Relaxed structures from a DFT study of interstitial H in amorphous In-Ga-Zn oxide (In:Ga:Zn = 5:1:6)

They can include metastable forms and reference structures, such as a clean host or a free molecule. Learned potentials proposed many of the starting structures, and made any amorphous part.

A periodic cell (Ga6HIn30O90Zn36, charge +1), relaxed in r2SCAN:
163
Lattice="12.7801 0 0 0 12.7801 0 0 0 12.7801" pbc="T T T"
Zn 11.789 1.436 0.242
Zn 1.948 5.957 0.222
Zn 8.213 6.969 0.158
O 2.181 10.285 0.166
Zn 9.76 3.953 0.322
O 12.127 9.893 0.29
O 7.261 0.014 0.458
O 5.566 9.565 0.611
In 11.685 6.252 0.737
O 4.202 12.748 0.658
Zn 4.475 8.008 0.811
O 10.785 12.62 0.956
In 8.867 1.016 1.21
O 0.357 2.321 1.246
O 5.406 2.783 1.175
Zn 6.866 4.042 1.294
In 5.714 11.596 1.365
O 8.528 3.003 1.71
O 0.774 5.501 1.68
O 8.129 7.852 1.81
In 8.616 9.818 1.761
O 10.858 4.583 1.957
Zn 2.478 10.07 2.151
O 1.299 8.528 2.264
O 11.248 7.504 2.353
In 12.14 9.368 2.352
Zn 1.169 1.206 2.72
Zn 12.64 3.954 2.678
O 4.363 7.621 2.71
O 4.204 10.627 2.742
Ga 5.051 1.982 2.772
O 6.668 5.243 2.783
O 10.308 10.366 2.797
O 7.054 10.689 2.822
O 1.841 11.868 2.996
Zn 10.72 12.305 3.033
O 3.168 1.539 3.071
O 5.707 0.287 3.188
Zn 7.814 6.71 3.242
O 9.021 0.445 3.262
In 9.371 3.931 3.379
In 1.542 6.649 3.367
In 5.602 9.176 3.365
O 2.974 5.149 3.459
O 12.377 0.262 3.594
In 4.923 5.834 3.701
In 3.759 12.344 3.868
O 0.797 2.836 3.995
Ga 11.045 6.699 3.979
Zn 7.387 12.284 4.022
O 5.009 3.115 4.212
O 9.37 5.917 4.21
O 12.471 5.568 4.308
O 12.413 10.136 4.3
In 2.843 3.285 4.36
O 6.699 7.692 4.497
Ga 0.694 11.64 4.46
O 7.959 3.083 4.648
O 10.791 2.988 4.689
Zn 10.465 9.835 4.827
Zn 12.356 1.564 5.104
O 1.873 7.547 5.241
O 8.589 10.351 5.189
In 9.212 1.585 5.301
O 11.124 8.007 5.262
O 5.157 9.87 5.332
Zn 0.495 8.922 5.633
O 1.955 10.379 5.552
O 4.996 5.334 5.716
Zn 3.393 9.025 5.698
In 6.362 3.73 5.756
O 10.482 12.777 5.839
O 7.708 0.106 5.9
O 3.884 12.564 5.918
In 11.883 4.416 5.985
In 7.202 9.026 5.986
Zn 8.816 6.131 6.075
O 0.547 12.627 6.056
O 2.918 2.836 6.339
Ga 9.167 11.584 6.444
O 12.394 2.569 6.883
O 10.791 10.29 6.898
Zn 5.137 11.239 6.858
O 7.484 5.094 6.98
O 10.446 5.474 7.084
O 3.855 7.721 7.119
O 8.676 7.853 7.061
Zn 11.82 11.96 7.142
In 4.242 1.46 7.21
Zn 5.426 6.279 7.213
In 2.133 11.744 7.192
O 9.115 2.25 7.416
O 0.855 5.011 7.387
In 1.984 6.855 7.352
In 10.791 8.149 7.358
O 6.016 2.555 7.529
O 0.277 8.236 7.524
O 6.379 9.838 7.69
In 1.51 2.73 7.827
In 7.479 0.947 7.996
Zn 10.972 1.994 8.135
O 3.589 10.462 8.059
O 5.576 12.737 8.146
O 2.454 0.774 8.226
H 0.308 5.287 8.199
O 8.653 11.806 8.193
In 8.942 4.257 8.269
Zn 4.866 8.824 8.401
O 11.43 0.243 8.764
Zn 7.815 7.552 8.819
O 5.936 7 8.857
O 0.826 11.173 8.902
O 3.453 2.999 9.139
Zn 12.682 9.469 9.097
Zn 7.382 10.688 9.079
O 10.581 3.363 9.538
O 2.688 6.352 9.466
O 11.008 8.375 9.504
Zn 5.575 3.034 9.61
O 12.522 5.743 9.615
O 8.801 6.011 9.624
Zn 9.864 12.314 9.67
O 0.671 2.198 9.785
Zn 0.231 0.073 9.871
O 7.618 3.504 9.871
O 8.058 9.075 9.983
In 2.773 10.212 9.972
Zn 4.918 12.445 9.96
O 8.423 0.804 10.052
Zn 2.697 1.45 10.127
Zn 3.071 4.503 10.235
In 10.687 6.363 10.404
Zn 1.094 6.895 10.447
O 4.516 9.008 10.372
O 1.212 8.948 10.549
In 12.439 3.849 10.559
O 5.067 4.784 10.62
In 4.542 6.901 10.623
O 6.376 11.318 10.633
O 3.115 12.139 10.618
Zn 9.177 2.476 10.657
O 5.515 1.415 10.793
In 7.132 5.296 10.854
O 10.737 11.106 10.898
In 9.805 9.252 11.143
Zn 7.122 0.24 11.36
O 1.616 4.485 11.608
In 6.524 9.39 11.553
O 6.535 7.199 11.732
O 0.223 12.712 11.925
O 11.207 4.857 11.951
O 2.73 1.68 12.061
O 10.084 7.385 12.17
O 0.448 7.249 12.342
O 10.058 2.094 12.378
Ga 0.92 9.046 12.43
Ga 11.599 11.557 12.447
O 3.46 6.931 12.452
O 8.427 9.963 12.533
Zn 4.71 1.666 12.552
In 2.374 12.372 12.579
O 8.056 4.99 12.72
Zn 1.597 2.985 12.778

A periodic cell (Ga6HIn30O90Zn36, charge +1), relaxed in HSE06:
163
Lattice="12.7801 0 0 0 12.7801 0 0 0 12.7801" pbc="T T T"
Zn 8.233 6.969 0.142
Zn 1.969 5.958 0.223
O 2.166 10.292 0.193
Zn 11.775 1.43 0.252
Zn 9.764 3.962 0.331
O 12.137 9.902 0.306
O 7.261 0.017 0.46
O 5.569 9.575 0.584
O 4.204 12.718 0.646
In 11.714 6.241 0.738
Zn 4.523 7.989 0.822
O 10.771 12.621 0.94
In 8.85 1.03 1.211
O 0.362 2.309 1.233
O 5.411 2.769 1.184
Zn 6.869 4.042 1.306
In 5.714 11.583 1.363
O 8.534 3.011 1.731
O 0.788 5.506 1.688
O 8.208 7.82 1.81
In 8.602 9.793 1.762
O 10.87 4.578 1.956
Zn 2.469 10.075 2.173
O 1.296 8.527 2.318
O 11.286 7.479 2.358
In 12.136 9.35 2.354
Zn 1.165 1.202 2.726
Zn 12.655 3.944 2.661
O 4.408 7.627 2.72
O 4.21 10.63 2.75
Ga 5.05 1.982 2.782
O 6.628 5.267 2.765
O 10.301 10.35 2.776
O 7.05 10.677 2.814
O 1.851 11.872 3.03
Zn 10.716 12.298 3.003
O 3.174 1.54 3.076
O 5.701 0.285 3.187
O 9.025 0.453 3.249
Zn 7.792 6.71 3.244
In 9.395 3.926 3.385
In 1.509 6.638 3.394
In 5.591 9.194 3.407
O 2.952 5.15 3.49
O 12.373 0.245 3.589
In 4.895 5.822 3.684
In 3.763 12.349 3.863
O 0.805 2.829 3.988
Ga 11.029 6.697 3.986
Zn 7.396 12.299 4.003
O 5.007 3.105 4.225
O 9.363 5.907 4.205
O 12.452 5.568 4.329
O 12.403 10.136 4.288
In 2.843 3.274 4.363
O 6.744 7.751 4.498
Ga 0.685 11.635 4.468
O 10.792 2.978 4.691
O 7.973 3.103 4.655
Zn 10.457 9.84 4.81
Zn 12.351 1.558 5.095
O 8.594 10.371 5.202
In 9.206 1.601 5.311
O 1.845 7.535 5.255
O 11.091 8.007 5.268
O 5.139 9.861 5.352
Zn 0.484 8.925 5.631
O 1.929 10.378 5.576
O 5.037 5.349 5.684
Zn 3.371 9.036 5.733
In 6.371 3.736 5.753
O 10.481 0.03 5.852
O 7.717 0.123 5.891
O 3.876 12.567 5.907
In 11.878 4.402 5.985
In 7.232 9.04 5.997
Zn 8.833 6.117 6.09
O 0.55 12.63 6.053
O 2.917 2.833 6.337
Ga 9.172 11.613 6.439
O 12.41 2.577 6.883
O 10.792 10.32 6.889
Zn 5.128 11.237 6.858
O 7.489 5.081 6.986
O 10.428 5.396 7.08
O 3.822 7.703 7.129
O 8.687 7.851 7.071
Zn 11.822 11.988 7.147
In 4.245 1.456 7.189
Zn 5.402 6.286 7.203
In 2.13 11.757 7.19
O 9.107 2.244 7.427
O 0.85 5.022 7.396
In 1.952 6.862 7.354
In 10.774 8.221 7.357
O 6.009 2.542 7.508
O 0.257 8.24 7.526
O 6.38 9.829 7.679
In 1.52 2.727 7.825
In 7.476 0.945 7.989
O 3.573 10.453 8.039
Zn 10.979 2.008 8.134
O 5.578 12.741 8.133
O 2.471 0.782 8.22
H 0.304 5.289 8.199
O 8.646 11.81 8.185
In 8.932 4.245 8.273
Zn 4.868 8.811 8.389
O 11.424 0.256 8.776
O 5.927 7.008 8.843
Zn 7.812 7.538 8.828
O 0.82 11.181 8.881
O 3.443 3.02 9.136
Zn 12.689 9.47 9.095
Zn 7.379 10.682 9.065
O 10.582 3.362 9.548
O 2.683 6.369 9.477
O 10.995 8.385 9.492
Zn 5.571 3.034 9.611
O 12.513 5.76 9.625
O 8.803 6 9.633
Zn 9.859 12.314 9.665
O 0.672 2.227 9.778
Zn 0.222 0.065 9.878
O 7.614 3.508 9.871
In 2.78 10.199 9.945
O 8.413 0.801 10.047
O 8.058 9.077 9.979
Zn 4.924 12.442 9.951
Zn 2.705 1.472 10.121
Zn 3.071 4.525 10.232
In 10.682 6.37 10.399
O 4.506 9.001 10.357
In 12.437 3.872 10.546
Zn 1.094 6.903 10.46
O 5.079 4.8 10.609
In 4.553 6.905 10.623
O 1.213 8.972 10.553
O 6.377 11.308 10.623
O 3.115 12.111 10.596
Zn 9.177 2.467 10.651
O 5.504 1.409 10.792
In 7.136 5.287 10.859
O 10.714 11.101 10.913
In 9.793 9.251 11.136
Zn 7.115 0.228 11.357
In 6.53 9.392 11.544
O 1.615 4.478 11.618
O 6.552 7.203 11.712
O 0.222 12.693 11.919
O 11.222 4.87 11.951
O 2.732 1.648 12.055
O 10.106 7.395 12.148
O 10.04 2.103 12.393
O 0.477 7.264 12.36
Ga 0.916 9.065 12.426
Ga 11.595 11.551 12.448
O 3.507 6.904 12.463
O 8.424 9.929 12.54
In 2.394 12.346 12.546
Zn 4.714 1.644 12.563
O 8.056 4.986 12.712
Zn 1.61 2.961 12.764

A periodic cell (Ga6HIn30O90Zn36, charge +1), relaxed in r2SCAN:
163
Lattice="12.7801 0 0 0 12.7801 0 0 0 12.7801" pbc="T T T"
Zn 1.544 2.964 0.027
Zn 8.252 6.94 0.017
Zn 11.84 1.324 0.191
O 2.205 10.263 0.164
Zn 9.782 3.98 0.302
Zn 1.985 5.97 0.281
O 12.141 9.918 0.391
O 7.348 0.014 0.532
O 4.16 12.741 0.614
In 11.769 6.239 0.736
O 6.407 9.791 0.783
Zn 5.171 6.959 0.965
O 5.351 2.836 1.063
Zn 6.821 4.084 1.113
O 10.746 12.705 1.088
In 8.911 1.116 1.248
O 0.32 2.309 1.281
In 5.725 11.737 1.436
O 8.45 3.114 1.697
O 0.777 5.521 1.727
O 8.583 7.907 1.739
In 8.432 10.105 1.698
H 9.571 7.787 1.886
O 10.854 4.587 1.961
Zn 2.479 10.021 2.139
O 6.36 5.695 2.165
O 11.092 7.503 2.296
O 1.207 8.568 2.359
In 12.025 9.395 2.416
Zn 1.111 1.207 2.748
Ga 4.975 2.157 2.707
Zn 12.641 3.96 2.675
O 4.447 7.643 2.671
O 4.201 10.693 2.7
O 10.178 10.38 2.9
O 1.826 11.92 3.035
O 3.156 1.651 3.089
Zn 7.747 6.722 3.085
O 7.032 10.868 3.064
O 5.639 0.475 3.17
Zn 10.643 12.296 3.158
O 9.017 0.615 3.335
In 9.418 3.868 3.385
In 1.461 6.721 3.443
In 5.56 9.257 3.382
O 2.914 5.25 3.548
O 12.329 0.269 3.653
In 4.887 5.845 3.747
In 3.721 12.432 3.85
Ga 10.941 6.662 3.943
O 0.781 2.862 4.017
O 5.055 3.459 4.018
Zn 7.307 12.591 4.003
O 9.224 5.894 4.109
O 12.408 5.607 4.265
O 6.8 7.775 4.345
O 12.375 10.13 4.35
In 2.795 3.378 4.389
Ga 0.665 11.63 4.487
O 10.802 3.028 4.748
O 7.95 3.109 4.674
Zn 10.489 9.852 5.002
Zn 12.403 1.581 5.141
O 10.967 7.946 5.221
O 1.865 7.604 5.301
In 9.273 1.656 5.406
O 5.122 9.719 5.419
O 8.644 10.238 5.438
O 1.928 10.378 5.61
In 6.338 3.709 5.797
O 5.163 5.452 5.751
Zn 3.328 8.932 5.764
Zn 0.443 8.994 5.826
O 10.366 12.622 5.833
O 7.595 0.245 5.919
O 3.946 12.482 5.904
In 12.049 4.465 6.036
Zn 8.761 6.072 6.027
In 7.178 8.921 6.021
O 0.506 12.628 6.071
O 3.103 2.73 6.269
Ga 8.867 11.721 6.414
O 12.412 2.548 6.878
Zn 5.112 11.142 6.892
O 1.159 4.812 6.961
O 7.526 5.01 7.02
O 10.481 5.537 7.029
O 8.622 7.756 7.102
O 11.361 9.993 7.051
Zn 11.742 11.913 7.111
In 4.288 1.341 7.241
O 3.844 7.599 7.247
In 2.094 11.758 7.205
In 10.841 7.795 7.333
Zn 5.423 6.259 7.378
In 1.948 6.654 7.367
O 9.183 2.188 7.498
O 6.009 2.514 7.533
O 0.291 7.975 7.577
In 1.609 2.849 7.728
O 6.367 9.678 7.792
In 7.469 1.017 8.136
O 3.57 10.436 8.087
O 2.473 0.78 8.182
O 8.585 11.752 8.219
O 5.625 12.645 8.2
Zn 11.162 2.021 8.273
In 8.992 4.228 8.288
Zn 4.754 8.805 8.454
O 11.445 0.198 8.754
Zn 12.523 9.458 8.847
Zn 7.82 7.617 8.875
O 0.852 11.077 8.887
O 5.995 6.814 9.103
Zn 7.289 10.684 9.147
O 3.488 2.955 9.174
O 10.874 8.316 9.45
O 0.69 2.415 9.639
O 10.567 3.395 9.579
O 12.454 5.838 9.618
O 8.763 6.008 9.633
O 2.628 6.261 9.551
Zn 9.85 12.306 9.631
Zn 5.495 2.989 9.66
O 7.597 3.437 9.831
In 2.634 10.205 9.959
Zn 4.842 12.45 10.002
O 8.429 0.757 10.126
Zn 2.442 1.415 10.069
Zn 12.687 12.296 10.101
O 7.931 9.068 10.221
Zn 2.992 4.39 10.309
In 10.64 6.355 10.433
Zn 1.003 6.976 10.402
O 4.401 8.931 10.429
In 12.488 3.969 10.512
O 1.075 8.97 10.55
O 3.046 12.111 10.618
Zn 9.167 2.473 10.693
O 5.028 4.698 10.73
In 7.048 5.283 10.718
In 4.388 6.798 10.683
O 10.958 11.117 10.732
O 6.295 11.292 10.716
O 5.546 1.363 10.82
In 9.845 9.284 11.059
Zn 7.101 0.213 11.437
In 6.221 9.348 11.561
O 1.589 4.485 11.691
O 2.639 1.658 12.013
O 11.217 4.887 11.975
O 0.115 12.629 12.022
O 6.394 7.225 12.066
O 10.05 7.441 12.147
O 10.067 2.115 12.404
O 0.515 7.269 12.398
Ga 0.865 9.099 12.44
Zn 4.598 1.67 12.495
O 8.062 4.99 12.564
O 3.644 6.685 12.621
Ga 11.12 11.382 12.618
In 2.277 12.356 12.577
O 9.408 10.475 12.717

A periodic cell (Ga6HIn30O90Zn36, charge +1), relaxed in HSE06:
163
Lattice="12.7801 0 0 0 12.7801 0 0 0 12.7801" pbc="T T T"
Zn 1.565 2.934 0.02
Zn 8.253 6.934 0.003
Zn 11.856 1.278 0.176
O 2.182 10.274 0.186
Zn 9.802 3.973 0.314
Zn 1.994 5.974 0.278
O 12.133 9.924 0.418
O 7.329 0.056 0.524
O 4.166 12.719 0.607
In 11.803 6.22 0.753
O 6.407 9.801 0.757
Zn 5.182 6.968 0.959
O 5.358 2.831 1.081
Zn 6.841 4.069 1.135
O 10.726 12.687 1.066
In 8.908 1.117 1.243
O 0.328 2.289 1.269
In 5.735 11.731 1.429
O 8.477 3.111 1.71
O 0.798 5.522 1.745
O 8.593 7.874 1.733
In 8.415 10.053 1.722
H 9.574 7.757 1.873
O 10.871 4.578 1.971
Zn 2.464 10.034 2.147
O 6.366 5.681 2.174
O 11.103 7.48 2.294
O 1.204 8.561 2.403
In 12.026 9.37 2.429
Zn 1.099 1.19 2.749
Ga 4.977 2.153 2.72
Zn 12.658 3.941 2.662
O 4.488 7.623 2.684
O 4.205 10.692 2.701
O 10.176 10.363 2.88
O 7.027 10.873 3.043
O 3.164 1.646 3.095
Zn 7.741 6.716 3.101
O 1.833 11.922 3.071
Zn 10.642 12.286 3.143
O 5.635 0.472 3.172
O 9.028 0.617 3.319
In 9.437 3.857 3.392
In 5.545 9.264 3.403
In 1.443 6.713 3.475
O 2.892 5.244 3.606
O 12.325 0.254 3.659
In 4.866 5.795 3.705
In 3.729 12.43 3.84
Ga 10.935 6.651 3.945
O 0.786 2.844 4.01
O 5.047 3.454 4.032
Zn 7.32 12.602 3.983
O 9.227 5.874 4.111
O 12.4 5.606 4.285
O 6.896 7.896 4.301
O 12.361 10.139 4.34
In 2.787 3.349 4.387
Ga 0.66 11.627 4.504
O 7.955 3.094 4.658
O 10.797 3.03 4.767
Zn 10.48 9.843 4.992
Zn 12.399 1.58 5.143
O 10.951 7.938 5.22
O 1.826 7.609 5.316
In 9.271 1.666 5.419
O 5.096 9.697 5.421
O 8.656 10.265 5.454
O 1.897 10.386 5.643
O 5.314 5.519 5.681
In 6.373 3.719 5.794
Zn 3.294 8.94 5.777
Zn 0.412 9.008 5.841
O 7.606 0.259 5.908
O 3.935 12.488 5.889
O 10.369 12.649 5.851
Zn 8.784 6.061 6.043
In 7.202 8.944 6.02
In 12.049 4.472 6.052
O 0.506 12.632 6.079
O 3.104 2.75 6.274
Ga 8.873 11.748 6.418
O 12.427 2.563 6.879
Zn 5.09 11.139 6.879
O 1.145 4.825 6.986
O 7.585 4.959 7.021
O 10.505 5.547 7.045
O 11.377 9.988 7.044
O 8.618 7.755 7.099
Zn 11.743 11.917 7.116
In 4.289 1.341 7.21
In 2.087 11.772 7.219
Zn 5.351 6.294 7.341
O 3.794 7.592 7.252
In 10.831 7.798 7.331
In 1.908 6.666 7.372
O 9.184 2.178 7.509
O 6.001 2.51 7.506
O 0.267 7.966 7.591
In 1.619 2.87 7.73
O 6.357 9.686 7.762
In 7.463 1.024 8.128
O 3.555 10.426 8.078
O 2.495 0.792 8.178
O 8.58 11.759 8.216
O 5.624 12.66 8.178
Zn 11.191 2.018 8.28
In 9.005 4.208 8.308
Zn 4.759 8.796 8.447
O 11.448 0.191 8.771
Zn 12.514 9.456 8.838
Zn 7.802 7.592 8.869
O 0.85 11.072 8.887
O 5.957 6.853 9.055
Zn 7.273 10.684 9.122
O 3.473 2.994 9.168
O 10.848 8.323 9.438
O 0.695 2.466 9.629
O 10.579 3.393 9.584
O 8.754 5.999 9.649
O 2.629 6.284 9.574
Zn 9.843 12.315 9.624
Zn 5.478 2.993 9.653
O 12.442 5.866 9.652
O 7.606 3.433 9.835
In 2.633 10.194 9.942
Zn 4.845 12.453 9.982
O 8.419 0.759 10.115
Zn 2.446 1.452 10.06
Zn 12.677 12.268 10.12
O 7.91 9.07 10.198
Zn 2.982 4.421 10.314
In 10.627 6.371 10.439
Zn 1.006 6.993 10.425
O 4.401 8.933 10.429
In 12.488 4 10.511
O 1.073 8.989 10.563
O 3.057 12.082 10.6
Zn 9.179 2.458 10.692
O 5.053 4.722 10.703
In 7.065 5.254 10.735
In 4.409 6.807 10.68
O 6.294 11.291 10.699
O 5.536 1.367 10.807
O 10.917 11.12 10.771
In 9.807 9.281 11.033
Zn 7.089 0.211 11.422
In 6.219 9.358 11.547
O 1.578 4.477 11.707
O 2.671 1.652 11.997
O 11.222 4.909 11.983
O 6.4 7.233 12.047
O 0.178 12.653 12.003
O 10.031 7.462 12.117
O 10.071 2.111 12.412
O 0.522 7.287 12.424
Ga 0.85 9.122 12.442
Zn 4.62 1.655 12.506
In 2.302 12.349 12.539
O 8.066 4.98 12.568
O 3.667 6.658 12.61
O 9.359 10.419 12.728
Ga 11.035 11.322 12.654

A periodic cell (Ga6HIn30O90Zn36, charge -1), relaxed in r2SCAN:
163
Lattice="12.7801 0 0 0 12.7801 0 0 0 12.7801" pbc="T T T"
Zn 11.785 1.456 0.116
Zn 1.912 5.939 0.17
Zn 8.22 6.93 0.154
Zn 9.792 3.931 0.312
O 12.213 9.991 0.309
O 7.327 12.751 0.436
O 4.341 12.745 0.518
In 11.661 6.266 0.709
O 5.615 9.486 0.658
Zn 4.457 7.979 0.834
O 10.797 12.636 0.958
In 8.903 1 1.202
O 0.216 2.473 1.189
O 5.446 2.76 1.163
H 1.27 0.031 1.265
Zn 6.907 4.005 1.29
In 5.765 11.584 1.348
O 0.753 5.515 1.649
O 8.562 2.98 1.726
O 8.273 7.802 1.809
In 8.634 9.792 1.764
O 10.818 4.642 1.948
O 1.32 8.575 2.017
Zn 2.532 10.105 2.075
O 11.329 7.53 2.354
In 12.168 9.42 2.357
Zn 1.12 1.164 2.589
Zn 12.606 3.952 2.65
Ga 5.05 1.947 2.748
O 6.65 5.276 2.703
O 4.337 7.579 2.733
O 4.274 10.638 2.673
O 10.312 10.368 2.811
O 7.075 10.665 2.824
Zn 10.768 12.311 3.027
O 3.194 1.455 3.056
O 5.737 0.277 3.218
Zn 7.797 6.705 3.232
O 1.942 11.62 3.24
O 9.054 0.429 3.265
In 1.513 6.635 3.303
In 9.394 3.916 3.396
O 2.92 5.093 3.399
In 5.586 9.151 3.362
O 12.445 0.192 3.609
In 4.876 5.713 3.629
O 0.797 2.759 3.896
Ga 11.031 6.686 3.949
In 3.807 12.293 3.92
Zn 7.437 12.25 4.032
O 5.009 3.194 4.107
O 9.353 5.911 4.191
In 2.811 3.226 4.306
O 12.449 5.545 4.258
O 12.419 10.086 4.325
O 6.741 7.732 4.473
O 7.947 3.056 4.631
Ga 0.717 11.574 4.59
O 10.807 2.995 4.697
Zn 10.45 9.816 4.837
Zn 12.401 1.53 5.104
O 1.829 7.546 5.135
O 8.554 10.36 5.195
In 9.243 1.574 5.299
O 11.075 7.973 5.257
O 5.058 9.788 5.334
In 6.35 3.711 5.742
O 5.008 5.341 5.673
Zn 0.436 8.851 5.68
Zn 3.301 8.916 5.656
O 1.875 10.272 5.794
O 7.73 0.109 5.902
O 10.501 12.752 5.861
In 11.991 4.467 6.043
Zn 8.8 6.132 6.049
In 7.175 9.031 6
O 3.881 12.437 5.978
O 0.565 12.62 6.112
O 2.964 2.643 6.231
Ga 9.194 11.56 6.467
O 12.396 2.541 6.851
O 7.492 5.065 6.947
O 10.748 10.246 6.884
Zn 5.048 11.142 6.93
O 1.081 4.833 7.049
O 10.456 5.528 7.062
O 8.624 7.838 7.066
In 4.241 1.36 7.223
Zn 5.282 6.309 7.183
O 3.7 7.677 7.157
Zn 11.847 11.9 7.234
O 9.086 2.259 7.394
In 1.858 6.692 7.384
In 10.758 8.075 7.367
In 2.092 11.671 7.357
O 5.998 2.508 7.488
O 0.217 8.14 7.539
In 1.556 2.819 7.736
O 6.279 9.761 7.709
In 7.472 0.923 7.976
Zn 10.961 2.033 8.072
In 8.948 4.27 8.239
O 8.592 11.742 8.198
O 5.584 12.679 8.172
O 2.452 0.766 8.253
Zn 4.707 8.792 8.439
O 3.557 10.489 8.376
O 0.503 11.241 8.749
O 11.287 0.301 8.756
O 5.857 6.974 8.826
Zn 7.735 7.529 8.811
O 3.465 3.023 9.075
Zn 12.701 9.437 9.093
Zn 7.266 10.682 9.08
O 10.561 3.395 9.499
O 2.686 6.326 9.51
O 10.968 8.387 9.498
Zn 5.561 3.023 9.551
O 12.495 5.832 9.602
O 8.775 6.016 9.613
O 0.674 2.262 9.7
Zn 9.801 12.288 9.672
Zn 0.122 0.157 9.803
O 7.61 3.487 9.819
O 8.37 0.792 10.03
O 7.999 9.064 9.967
Zn 4.827 12.448 9.972
Zn 2.624 1.499 10.109
Zn 3.043 4.468 10.229
In 12.456 3.927 10.449
In 10.67 6.367 10.393
Zn 1.069 6.942 10.418
In 2.909 10.166 10.409
O 4.589 8.916 10.475
Zn 9.175 2.455 10.604
O 5.076 4.724 10.645
In 4.552 6.814 10.649
O 1.195 8.985 10.569
O 5.52 1.413 10.735
O 6.288 11.291 10.664
O 3.006 12.207 10.683
In 7.148 5.237 10.856
O 10.647 11.095 10.92
In 9.762 9.237 11.108
Zn 7.077 0.219 11.348
O 1.591 4.492 11.575
In 6.526 9.341 11.574
O 6.567 7.135 11.726
O 0.04 0.07 11.76
O 11.208 4.845 11.929
O 2.786 1.811 12.026
O 10.079 7.386 12.163
O 10.005 2.086 12.336
O 0.426 7.247 12.321
Ga 11.589 11.596 12.402
Zn 4.746 1.717 12.492
O 3.469 6.886 12.474
Ga 0.962 9.012 12.536
O 8.41 9.92 12.537
O 8.081 4.948 12.709
In 2.371 12.51 12.686
Zn 1.543 2.989 12.762
O 2.355 10.233 12.753

A periodic cell (Ga6HIn30O90Zn36, charge -1), relaxed in HSE06:
163
Lattice="12.7801 0 0 0 12.7801 0 0 0 12.7801" pbc="T T T"
Zn 11.769 1.449 0.117
Zn 8.236 6.937 0.142
Zn 1.94 5.951 0.182
Zn 9.793 3.942 0.321
O 12.219 10.004 0.326
O 7.329 12.751 0.44
O 4.36 12.73 0.519
O 5.611 9.505 0.624
In 11.694 6.254 0.712
Zn 4.502 7.964 0.847
O 10.768 12.639 0.95
In 8.887 1.014 1.205
O 0.231 2.451 1.173
O 5.454 2.749 1.175
H 1.268 12.771 1.216
Zn 6.911 4.009 1.311
In 5.771 11.567 1.348
O 8.568 2.988 1.747
O 0.769 5.519 1.657
O 8.299 7.781 1.81
In 8.62 9.765 1.767
O 10.836 4.631 1.947
O 1.315 8.551 2.144
Zn 2.518 10.086 2.101
O 11.335 7.505 2.352
In 12.165 9.39 2.361
Zn 1.125 1.147 2.582
Zn 12.627 3.936 2.625
O 6.613 5.293 2.698
O 4.384 7.586 2.744
O 4.275 10.634 2.679
Ga 5.054 1.944 2.758
O 10.309 10.348 2.787
O 7.074 10.654 2.818
Zn 10.76 12.303 3
O 3.2 1.455 3.056
O 5.73 0.271 3.22
Zn 7.778 6.702 3.236
O 1.946 11.633 3.244
O 9.055 0.437 3.256
In 1.482 6.625 3.341
In 9.421 3.907 3.403
O 2.905 5.101 3.442
In 5.578 9.168 3.404
O 12.44 0.182 3.595
In 4.856 5.713 3.626
O 0.811 2.757 3.886
In 3.805 12.294 3.909
Ga 11.015 6.681 3.952
Zn 7.441 12.268 4.016
O 5.007 3.175 4.126
O 9.345 5.897 4.184
In 2.815 3.213 4.308
O 12.434 5.552 4.279
O 12.407 10.09 4.317
O 6.779 7.783 4.477
O 7.964 3.071 4.638
Ga 0.707 11.576 4.579
O 10.81 2.98 4.699
Zn 10.441 9.822 4.822
Zn 12.405 1.535 5.087
O 1.804 7.527 5.174
O 8.556 10.371 5.208
In 9.24 1.585 5.307
O 11.04 7.973 5.258
O 5.036 9.776 5.353
In 6.366 3.716 5.742
O 5.056 5.353 5.651
Zn 0.429 8.863 5.675
Zn 3.277 8.918 5.683
O 1.861 10.281 5.798
O 7.736 0.123 5.896
O 10.494 12.769 5.859
In 7.205 9.035 6.015
O 3.879 12.448 5.96
In 11.996 4.461 6.051
Zn 8.825 6.113 6.064
O 0.568 12.623 6.096
O 2.96 2.653 6.235
Ga 9.19 11.584 6.46
O 12.412 2.546 6.848
O 10.747 10.269 6.877
Zn 5.037 11.143 6.923
O 7.509 5.045 6.953
O 1.068 4.841 7.077
O 10.45 5.459 7.061
O 8.636 7.83 7.077
In 4.24 1.36 7.202
Zn 5.244 6.315 7.178
O 3.673 7.661 7.17
Zn 11.847 11.926 7.22
In 2.087 11.687 7.346
O 9.081 2.249 7.403
In 1.828 6.701 7.375
In 10.742 8.143 7.363
O 5.99 2.499 7.472
O 0.195 8.147 7.535
In 1.562 2.829 7.738
O 6.281 9.757 7.694
In 7.468 0.923 7.97
Zn 10.97 2.042 8.067
In 8.948 4.256 8.245
O 8.585 11.747 8.187
O 5.582 12.687 8.158
O 2.471 0.769 8.251
Zn 4.712 8.786 8.428
O 3.54 10.481 8.353
O 0.503 11.255 8.731
O 11.28 0.307 8.752
O 5.848 6.983 8.814
Zn 7.733 7.511 8.82
O 3.452 3.042 9.078
Zn 12.701 9.45 9.073
Zn 7.264 10.677 9.065
O 10.567 3.391 9.506
O 2.689 6.344 9.523
O 10.953 8.397 9.486
Zn 5.559 3.024 9.551
O 12.487 5.851 9.626
O 8.78 6.004 9.623
O 0.674 2.29 9.696
Zn 9.798 12.286 9.661
Zn 0.104 0.154 9.805
O 7.614 3.493 9.824
O 8.364 0.787 10.023
O 7.995 9.065 9.962
Zn 4.835 12.453 9.965
Zn 2.626 1.517 10.105
Zn 3.045 4.492 10.229
In 12.453 3.947 10.44
In 10.665 6.378 10.392
Zn 1.078 6.941 10.435
In 2.919 10.158 10.378
O 4.582 8.913 10.464
Zn 9.177 2.445 10.6
O 5.092 4.738 10.631
In 4.568 6.817 10.649
O 1.193 9.009 10.551
O 5.517 1.412 10.737
O 6.29 11.285 10.65
O 3.014 12.176 10.688
In 7.156 5.229 10.865
O 10.616 11.087 10.934
In 9.745 9.233 11.1
Zn 7.077 0.206 11.346
O 1.591 4.496 11.585
In 6.527 9.345 11.562
O 12.772 0.07 11.749
O 6.585 7.139 11.703
O 11.22 4.862 11.93
O 2.793 1.784 12.023
O 10.099 7.397 12.147
O 0.46 7.274 12.344
O 9.986 2.099 12.35
Ga 11.563 11.596 12.407
Zn 4.753 1.707 12.503
O 3.525 6.852 12.488
Ga 0.938 9.054 12.482
O 8.405 9.882 12.545
Zn 1.556 2.974 12.745
O 8.079 4.949 12.709
In 2.411 12.486 12.687
O 2.345 10.211 12.778
